Relaxed surfaces of ZnPt2Te2 (R-3m)

Miller indices refer to the conventional cell with roughly a = 4.0 Å, c = 22.2 Å. A slab's termination, or an adsorbate's site, needn't be the most stable one. Unless it was free, the lattice is the bulk crystal's, which may come from another functional.

A (0001) slab (4 Pt, 4 Te and 2 Zn atoms), relaxed in r2SCAN+rVV10:
10
Lattice="4.0988 0 0 -2.0494 3.5497 0 0 0 25.911" pbc="T T F"
Te 0 0 7.03
Pt 2.049 1.183 8.322
Zn 0 2.366 9.326
Pt 0 0 10.333
Te 2.049 1.183 11.607
Te 0 2.366 14.304
Pt 0 0 15.578
Zn 2.049 1.183 16.585
Pt 0 2.366 17.59
Te 0 0 18.881
